Relaxed surfaces of SbAg3Te4 (I-42m)

Miller indices refer to the conventional cell with roughly a = 6.5 Å, c = 12.9 Å. A slab's termination, or an adsorbate's site, needn't be the most stable one. Unless it was free, the lattice is the bulk crystal's, which may come from another functional.

A (001) slab (6 Ag, 2 Sb and 8 Te atoms), relaxed in r2SCAN:
16
Lattice="6.4617 0 0 0 6.4617 0 0 0 27.1335" pbc="T T F"
Ag 0 3.231 8.595
Te 4.697 1.308 8.731
Te 1.765 5.153 8.731
Ag 3.231 3.231 10.249
Sb 0 0 10.435
Te 1.581 1.684 12.008
Te 4.88 4.778 12.008
Ag 3.231 0 13.432
Ag 0 3.231 13.701
Te 4.812 1.547 15.125
Te 1.649 4.915 15.125
Sb 3.231 3.231 16.698
Ag 0 0 16.885
Te 1.466 1.922 18.402
Te 4.996 4.539 18.402
Ag 3.231 0 18.539

A (001) slab (12 Ag, 4 Sb and 16 Te atoms), relaxed in r2SCAN with the first 16 atoms held:
32
Lattice="9.1382 0 0 0 9.1382 0 0 0 25.5094" pbc="T T F"
Te 0 2.296 10.319
Te 4.569 2.273 10.319
Te 0 6.842 10.319
Te 4.569 6.865 10.319
Ag 0 0 11.943
Sb 4.569 0 11.943
Sb 0 4.569 11.943
Ag 4.569 4.569 11.943
Te 2.296 0 13.567
Te 6.842 0 13.567
Te 2.273 4.569 13.567
Te 6.865 4.569 13.567
Ag 2.285 2.285 15.126
Ag 6.854 2.285 15.126
Ag 2.285 6.854 15.126
Ag 6.854 6.854 15.126
Te 1.378 0 7.376
Te 3.19 4.569 7.375
Te 5.947 4.568 7.369
Te 7.76 9.137 7.369
Ag 2.285 2.284 8.696
Ag 6.854 2.283 8.693
Ag 2.284 6.853 8.696
Ag 6.853 6.853 8.693
Te 0.058 2.156 16.758
Te 4.512 2.416 16.758
Te 4.511 6.728 16.761
Te 0.059 6.988 16.76
Ag 7.873 4.572 17.032
Ag 5.829 0.003 17.071
Sb 5.417 4.571 18.245
Sb 8.297 0.003 18.254

A (110) slab (9 Ag, 3 Sb and 12 Te atoms), relaxed in r2SCAN:
24
Lattice="7.8366 0 0 -2.5086 7.4242 0 0 0 28.1302" pbc="T T F"
Te 3.634 0.842 8.027
Sb 0.822 0.304 9.089
Te 0.123 3.05 9.101
Ag 5.176 2.822 9.194
Te 2.918 6.827 9.604
Ag 2.493 4.165 10.059
Ag -1.113 3.958 11.482
Te -1.186 6.798 11.667
Te 4.083 2.884 11.902
Ag 1.481 7.42 11.933
Ag 0.332 0.606 14.065
Te 0.022 3.354 14.065
Sb 2.74 4.075 14.065
Te 3.056 6.818 14.065
Te 4.083 2.884 16.228
Ag 1.481 7.42 16.198
Te -1.186 6.798 16.463
Ag -1.113 3.958 16.648
Ag 2.493 4.165 18.071
Te 2.918 6.827 18.526
Ag 5.176 2.822 18.936
Sb 0.822 0.304 19.041
Te 0.123 3.05 19.029
Te 3.634 0.842 20.103

A (101) slab (18 Ag, 6 Sb and 24 Te atoms), relaxed in r2SCAN with the first 26 atoms held:
48
Lattice="7.8366 0 0 -2.5086 11.7739 0 0 0 31.6866" pbc="T T F"
Ag 1.254 2.979 11.522
Ag 3.918 8.866 11.522
Te -0.006 5.331 12.249
Te 2.658 11.218 12.249
Ag 5.173 4.752 12.962
Ag 0 10.639 12.962
Te 1.189 1.244 13.675
Te 3.853 7.131 13.675
Ag 6.427 0.638 14.403
Ag 1.254 6.525 14.403
Te 5.153 2.978 15.145
Te -0.019 8.865 15.145
Sb 2.509 2.411 15.843
Sb 5.173 8.298 15.843
Te 1.189 4.772 16.542
Te 3.853 10.659 16.542
Ag 6.427 4.184 17.284
Ag 1.254 10.071 17.284
Te 2.503 0.649 18.012
Te 5.167 6.536 18.012
Ag 7.681 0.07 18.724
Ag 2.509 5.957 18.724
Te 6.362 2.449 19.437
Te 1.189 8.336 19.437
Ag 3.763 1.843 20.165
Ag -1.41 7.73 20.165
Te -1.002 6.32 7.74
Te 4.041 0.428 7.839
Ag 2.235 9.77 8.556
Ag 4.82 5.312 9.097
Ag -0.728 11.543 9.232
Te 0.035 1.879 9.259
Te 2.783 7.351 9.435
Sb 5.346 1.267 10.14
Sb 0.069 7.107 10.09
Te 3.879 3.535 10.843
Te -1.3 9.458 10.827
Te 2.399 4.165 20.841
Te 5.224 10.113 20.894
Sb 2.521 9.726 21.509
Sb -0.245 3.601 21.635
Te 6.054 5.86 22.27
Te 3.829 0.243 22.434
Ag 1.131 0.166 22.469
Ag 3.164 6.03 22.58
Ag 0.393 7.111 23.099
Te -0.172 2.099 23.845
Te 2.63 8.289 23.902
